Relaxed crystal structures

Ti3Sn2B4 (Immm), relaxed in r2SCAN:
{"group": "Immm", "cell": {"a": 3.046, "b": 3.216, "c": 24.419}, "sites": [["Ti", "2a", 0, 0, 0], ["Ti", "4j", 0.5, 0, 0.1043], ["B", "4i", 0, 0, 0.4632], ["B", "4j", 0.5, 0, 0.4284], ["Sn", "4j", 0.5, 0, 0.3112]]}

Ti3Cd2B4 (Immm), relaxed in r2SCAN:
{"group": "Immm", "cell": {"a": 3.026, "b": 3.221, "c": 22.429}, "sites": [["Ti", "2a", 0, 0, 0], ["Ti", "4j", 0.5, 0, 0.1135], ["B", "4i", 0, 0, 0.4598], ["B", "4j", 0.5, 0, 0.4222], ["Cd", "4j", 0.5, 0, 0.2962]]}

Ti3Hg4B4 (P-3m1), relaxed in r2SCAN:
{"group": "P-3m1", "cell": {"a": 3.098, "c": 18.663}, "sites": [["Ti", "1a", 0, 0, 0], ["Ti", "2c", 0, 0, 0.1658], ["B", "2d", "1/3", "2/3", 0.0856], ["B", "2d", "1/3", "2/3", 0.9137], ["Hg", "2d", "1/3", "2/3", 0.2893], ["Hg", "2d", "1/3", "2/3", 0.5717]]}

Ti5In2B8 (P-3m1), relaxed in r2SCAN:
{"group": "P-3m1", "cell": {"a": 3.056, "c": 20.219}, "sites": [["Ti", "1a", 0, 0, 0], ["Ti", "2c", 0, 0, 0.159], ["Ti", "2c", 0, 0, 0.3138], ["B", "2d", "1/3", "2/3", 0.0793], ["B", "2d", "1/3", "2/3", 0.9206], ["B", "2d", "1/3", "2/3", 0.2384], ["B", "2d", "1/3", "2/3", 0.7611], ["In", "2d", "1/3", "2/3", 0.4321]]}

Ti5In2B8 (P-6m2), relaxed in r2SCAN:
{"group": "P-6m2", "cell": {"a": 3.056, "c": 20.32}, "sites": [["Ti", "1a", 0, 0, 0], ["Ti", "2g", 0, 0, 0.1583], ["Ti", "2g", 0, 0, 0.3125], ["B", "2h", "1/3", "2/3", 0.079], ["B", "2i", "2/3", "1/3", 0.079], ["B", "2h", "1/3", "2/3", 0.2373], ["B", "2i", "2/3", "1/3", 0.2379], ["In", "2h", "1/3", "2/3", 0.4298]]}

Ti5Sn2B8 (P-6m2), relaxed in r2SCAN:
{"group": "P-6m2", "cell": {"a": 3.061, "c": 20.35}, "sites": [["Ti", "1a", 0, 0, 0], ["Ti", "2g", 0, 0, 0.1579], ["Ti", "2g", 0, 0, 0.3124], ["B", "2h", "1/3", "2/3", 0.0789], ["B", "2i", "2/3", "1/3", 0.0789], ["B", "2h", "1/3", "2/3", 0.2367], ["B", "2i", "2/3", "1/3", 0.2373], ["Sn", "2h", "1/3", "2/3", 0.4263]]}

Ti7B12Sb2 (P-6m2), relaxed in r2SCAN:
{"group": "P-6m2", "cell": {"a": 3.053, "c": 28.231}, "sites": [["Ti", "1a", 0, 0, 0], ["Ti", "2g", 0, 0, 0.1136], ["Ti", "2g", 0, 0, 0.2276], ["Ti", "2g", 0, 0, 0.3391], ["B", "2h", "1/3", "2/3", 0.0569], ["B", "2i", "2/3", "1/3", 0.0569], ["B", "2h", "1/3", "2/3", 0.1706], ["B", "2i", "2/3", "1/3", 0.1706], ["B", "2h", "1/3", "2/3", 0.2844], ["B", "2i", "2/3", "1/3", 0.285], ["Sb", "2h", "1/3", "2/3", 0.4224]]}

Ti7SnB12Sb (P3m1), relaxed in r2SCAN:
{"group": "P3m1", "cell": {"a": 3.048, "c": 28.083}, "sites": [["Ti", "1a", 0, 0, 0], ["Ti", "1a", 0, 0, 0.1143], ["Ti", "1a", 0, 0, 0.2291], ["Ti", "1a", 0, 0, 0.3409], ["Ti", "1a", 0, 0, 0.6589], ["Ti", "1a", 0, 0, 0.7711], ["Ti", "1a", 0, 0, 0.8857], ["B", "1b", "1/3", "2/3", 0.0572], ["B", "1c", "2/3", "1/3", 0.0572], ["B", "1b", "1/3", "2/3", 0.1716], ["B", "1c", "2/3", "1/3", 0.1717], ["B", "1b", "1/3", "2/3", 0.2863], ["B", "1c", "2/3", "1/3", 0.2867], ["B", "1b", "1/3", "2/3", 0.714], ["B", "1c", "2/3", "1/3", 0.7134], ["B", "1b", "1/3", "2/3", 0.8285], ["B", "1c", "2/3", "1/3", 0.8284], ["B", "1b", "1/3", "2/3", 0.9428], ["B", "1c", "2/3", "1/3", 0.9428], ["Sn", "1b", "1/3", "2/3", 0.4296], ["Sb", "1b", "1/3", "2/3", 0.575]]}

Ti7InB12Sb (P3m1), relaxed in r2SCAN:
{"group": "P3m1", "cell": {"a": 3.046, "c": 27.234}, "sites": [["Ti", "1a", 0, 0, 0], ["Ti", "1a", 0, 0, 0.1179], ["Ti", "1a", 0, 0, 0.2362], ["Ti", "1a", 0, 0, 0.3518], ["Ti", "1a", 0, 0, 0.6481], ["Ti", "1a", 0, 0, 0.7639], ["Ti", "1a", 0, 0, 0.8822], ["B", "1b", "1/3", "2/3", 0.059], ["B", "1c", "2/3", "1/3", 0.0591], ["B", "1b", "1/3", "2/3", 0.177], ["B", "1c", "2/3", "1/3", 0.1771], ["B", "1b", "1/3", "2/3", 0.2955], ["B", "1c", "2/3", "1/3", 0.2959], ["B", "1b", "1/3", "2/3", 0.705], ["B", "1c", "2/3", "1/3", 0.7045], ["B", "1b", "1/3", "2/3", 0.8231], ["B", "1c", "2/3", "1/3", 0.823], ["B", "1b", "1/3", "2/3", 0.9411], ["B", "1c", "2/3", "1/3", 0.9411], ["In", "1b", "1/3", "2/3", 0.4399], ["Sb", "1b", "1/3", "2/3", 0.5627]]}

Ti7In2B12 (P-6m2), relaxed in r2SCAN:
{"group": "P-6m2", "cell": {"a": 3.046, "c": 26.775}, "sites": [["Ti", "1a", 0, 0, 0], ["Ti", "2g", 0, 0, 0.1198], ["Ti", "2g", 0, 0, 0.2403], ["Ti", "2g", 0, 0, 0.3576], ["B", "2h", "1/3", "2/3", 0.06], ["B", "2i", "2/3", "1/3", 0.06], ["B", "2h", "1/3", "2/3", 0.18], ["B", "2i", "2/3", "1/3", 0.18], ["B", "2h", "1/3", "2/3", 0.3004], ["B", "2i", "2/3", "1/3", 0.3008], ["In", "2h", "1/3", "2/3", 0.4468]]}

Ti7Tl2B12 (P-6m2), relaxed in r2SCAN:
{"group": "P-6m2", "cell": {"a": 3.057, "c": 26.872}, "sites": [["Ti", "1a", 0, 0, 0], ["Ti", "2g", 0, 0, 0.1192], ["Ti", "2g", 0, 0, 0.239], ["Ti", "2g", 0, 0, 0.3555], ["B", "2h", "1/3", "2/3", 0.0597], ["B", "2i", "2/3", "1/3", 0.0597], ["B", "2h", "1/3", "2/3", 0.179], ["B", "2i", "2/3", "1/3", 0.1791], ["B", "2h", "1/3", "2/3", 0.2988], ["B", "2i", "2/3", "1/3", 0.2992], ["Tl", "2h", "1/3", "2/3", 0.4457]]}

Ti7CdB12Sb (P3m1), relaxed in r2SCAN:
{"group": "P3m1", "cell": {"a": 3.049, "c": 26.733}, "sites": [["Ti", "1a", 0, 0, 0], ["Ti", "1a", 0, 0, 0.12], ["Ti", "1a", 0, 0, 0.2406], ["Ti", "1a", 0, 0, 0.358], ["Ti", "1a", 0, 0, 0.6412], ["Ti", "1a", 0, 0, 0.7597], ["Ti", "1a", 0, 0, 0.8799], ["B", "1b", "1/3", "2/3", 0.0601], ["B", "1c", "2/3", "1/3", 0.0601], ["B", "1b", "1/3", "2/3", 0.1802], ["B", "1c", "2/3", "1/3", 0.1803], ["B", "1b", "1/3", "2/3", 0.3007], ["B", "1c", "2/3", "1/3", 0.3011], ["B", "1b", "1/3", "2/3", 0.6995], ["B", "1c", "2/3", "1/3", 0.6989], ["B", "1b", "1/3", "2/3", 0.8198], ["B", "1c", "2/3", "1/3", 0.8197], ["B", "1b", "1/3", "2/3", 0.9399], ["B", "1c", "2/3", "1/3", 0.9399], ["Cd", "1b", "1/3", "2/3", 0.4461], ["Sb", "1b", "1/3", "2/3", 0.5564]]}

Ti8CdB14Sb (P3m1), relaxed in r2SCAN:
{"group": "P3m1", "cell": {"a": 3.046, "c": 29.96}, "sites": [["Ti", "1a", 0, 0, 0.0537], ["Ti", "1a", 0, 0, 0.1607], ["Ti", "1a", 0, 0, 0.2684], ["Ti", "1a", 0, 0, 0.3732], ["Ti", "1a", 0, 0, 0.6261], ["Ti", "1a", 0, 0, 0.7318], ["Ti", "1a", 0, 0, 0.8392], ["Ti", "1a", 0, 0, 0.9463], ["B", "1b", "1/3", "2/3", 0], ["B", "1c", "2/3", "1/3", 0], ["B", "1b", "1/3", "2/3", 0.1072], ["B", "1c", "2/3", "1/3", 0.1073], ["B", "1b", "1/3", "2/3", 0.2145], ["B", "1c", "2/3", "1/3", 0.2146], ["B", "1b", "1/3", "2/3", 0.3221], ["B", "1c", "2/3", "1/3", 0.3225], ["B", "1b", "1/3", "2/3", 0.6782], ["B", "1c", "2/3", "1/3", 0.6776], ["B", "1b", "1/3", "2/3", 0.7855], ["B", "1c", "2/3", "1/3", 0.7855], ["B", "1b", "1/3", "2/3", 0.8928], ["B", "1c", "2/3", "1/3", 0.8928], ["Cd", "1b", "1/3", "2/3", 0.4518], ["Sb", "1b", "1/3", "2/3", 0.5504]]}

Ti8CdB14Sb (P-3m1), relaxed in r2SCAN:
{"group": "P-3m1", "cell": {"a": 3.04, "c": 61.074}, "sites": [["Cd", "2d", "1/3", "2/3", 0.0211], ["Ti", "2c", 0, 0, 0.0607], ["Ti", "2c", 0, 0, 0.1121], ["Ti", "2c", 0, 0, 0.165], ["Ti", "2c", 0, 0, 0.2175], ["Ti", "2c", 0, 0, 0.2702], ["Ti", "2c", 0, 0, 0.3228], ["Ti", "2c", 0, 0, 0.3756], ["Ti", "2c", 0, 0, 0.4272], ["B", "2d", "1/3", "2/3", 0.0858], ["B", "2d", "1/3", "2/3", 0.1386], ["B", "2d", "1/3", "2/3", 0.1912], ["B", "2d", "1/3", "2/3", 0.2439], ["B", "2d", "1/3", "2/3", 0.2965], ["B", "2d", "1/3", "2/3", 0.3492], ["B", "2d", "1/3", "2/3", 0.4019], ["B", "2d", "1/3", "2/3", 0.9144], ["B", "2d", "1/3", "2/3", 0.8615], ["B", "2d", "1/3", "2/3", 0.8088], ["B", "2d", "1/3", "2/3", 0.7561], ["B", "2d", "1/3", "2/3", 0.7035], ["B", "2d", "1/3", "2/3", 0.6508], ["B", "2d", "1/3", "2/3", 0.5979], ["Sb", "2d", "1/3", "2/3", 0.4657]]}

Ti8CdB14Sb (Pmn21), relaxed in r2SCAN:
{"group": "Pmn2_1", "cell": {"a": 3.045, "b": 29.944, "c": 5.274}, "sites": [["Ti", "2a", 0, 0.0537, 0.0002], ["Ti", "2a", 0, 0.1608, 0.0002], ["Ti", "2a", 0, 0.2686, 0], ["Ti", "2a", 0, 0.3738, 0.0024], ["Ti", "2a", 0, 0.6266, -0.001], ["Ti", "2a", 0, 0.7314, 0.0005], ["Ti", "2a", 0, 0.8392, 0.0002], ["Ti", "2a", 0, 0.9463, 0.0001], ["B", "2a", 0, 0, 0.3335], ["B", "2a", 0, 0, 0.6668], ["B", "2a", 0, 0.1073, 0.3335], ["B", "2a", 0, 0.1074, 0.6668], ["B", "2a", 0, 0.2147, 0.3336], ["B", "2a", 0, 0.2147, 0.6669], ["B", "2a", 0, 0.3222, 0.3336], ["B", "2a", 0, 0.3228, 0.6673], ["B", "2a", 0, 0.6778, 0.3339], ["B", "2a", 0, 0.6774, 0.6668], ["B", "2a", 0, 0.7853, 0.3336], ["B", "2a", 0, 0.7852, 0.6669], ["B", "2a", 0, 0.8927, 0.3335], ["B", "2a", 0, 0.8926, 0.6668], ["Cd", "2a", 0, 0.4522, 0.3322], ["Sb", "2a", 0, 0.5507, 0.3274]]}

Ti7In2B12 (P-6m2), relaxed in PBEsol:
{"group": "P-6m2", "cell": {"a": 3.036, "c": 26.496}, "sites": [["Ti", "1a", 0, 0, 0], ["Ti", "2g", 0, 0, 0.1197], ["Ti", "2g", 0, 0, 0.24], ["Ti", "2g", 0, 0, 0.3574], ["B", "2h", "1/3", "2/3", 0.0599], ["B", "2i", "2/3", "1/3", 0.0599], ["B", "2h", "1/3", "2/3", 0.1798], ["B", "2i", "2/3", "1/3", 0.1799], ["B", "2h", "1/3", "2/3", 0.3001], ["B", "2i", "2/3", "1/3", 0.3005], ["In", "2h", "1/3", "2/3", 0.4466]]}

Ti7In2B12 (Fmm2), relaxed in PBEsol:
{"group": "Fmm2", "cell": {"a": 3.031, "b": 52.668, "c": 5.27}, "sites": [["Ti", "4a", 0, 0, 0], ["Ti", "8c", 0, 0.0603, 0], ["Ti", "8c", 0, 0.1208, 0.0001], ["Ti", "8c", 0, 0.1798, 0.0002], ["B", "8c", 0, 0.0302, 0.3335], ["B", "8c", 0, 0.0302, 0.6666], ["B", "8c", 0, 0.0905, 0.3335], ["B", "8c", 0, 0.0905, 0.6667], ["B", "8c", 0, 0.1511, 0.3336], ["B", "8c", 0, 0.1512, 0.6668], ["In", "8c", 0, 0.2244, 0.3268]]}

Ti7In2B12 (Immm), relaxed in PBEsol:
{"group": "Immm", "cell": {"a": 3.016, "b": 3.181, "c": 44.781}, "sites": [["Ti", "2a", 0, 0, 0], ["Ti", "4j", 0.5, 0, 0.0584], ["Ti", "4i", 0, 0, 0.117], ["Ti", "4j", 0.5, 0, 0.1737], ["B", "4i", 0, 0, 0.4805], ["B", "4j", 0.5, 0, 0.4611], ["B", "4j", 0.5, 0, 0.4222], ["B", "4i", 0, 0, 0.4028], ["B", "4i", 0, 0, 0.3634], ["B", "4j", 0.5, 0, 0.3443], ["In", "4j", 0.5, 0, 0.2817]]}

Ti7In2B12 (R-3m), relaxed in r2SCAN:
{"group": "R-3m", "cell": {"a": 3.046, "c": 80.348}, "sites": [["Ti", "3a", 0, 0, 0], ["Ti", "6c", 0, 0, 0.0399], ["Ti", "6c", 0, 0, 0.0801], ["Ti", "6c", 0, 0, 0.1192], ["B", "6c", 0, 0, 0.3533], ["B", "6c", 0, 0, 0.3133], ["B", "6c", 0, 0, 0.3933], ["B", "6c", 0, 0, 0.2733], ["B", "6c", 0, 0, 0.4335], ["B", "6c", 0, 0, 0.2331], ["In", "6c", 0, 0, 0.4822]]}

Ti7In2B12 (P-6m2), relaxed in r2SCAN:
{"group": "P-6m2", "cell": {"a": 3.04, "c": 54.178}, "sites": [["In", "1c", "1/3", "2/3", 0], ["In", "2h", "1/3", "2/3", 0.4431], ["In", "1d", "1/3", "2/3", 0.5], ["Ti", "2g", 0, 0, 0.0446], ["Ti", "2g", 0, 0, 0.1025], ["Ti", "2g", 0, 0, 0.1621], ["Ti", "2g", 0, 0, 0.2213], ["Ti", "2g", 0, 0, 0.2806], ["Ti", "2g", 0, 0, 0.3401], ["Ti", "2g", 0, 0, 0.3983], ["B", "2h", "1/3", "2/3", 0.0728], ["B", "2i", "2/3", "1/3", 0.0726], ["B", "2h", "1/3", "2/3", 0.1323], ["B", "2i", "2/3", "1/3", 0.1323], ["B", "2h", "1/3", "2/3", 0.1917], ["B", "2i", "2/3", "1/3", 0.1917], ["B", "2h", "1/3", "2/3", 0.251], ["B", "2i", "2/3", "1/3", 0.251], ["B", "2h", "1/3", "2/3", 0.3103], ["B", "2i", "2/3", "1/3", 0.3104], ["B", "2h", "1/3", "2/3", 0.3699], ["B", "2i", "2/3", "1/3", 0.3701]]}
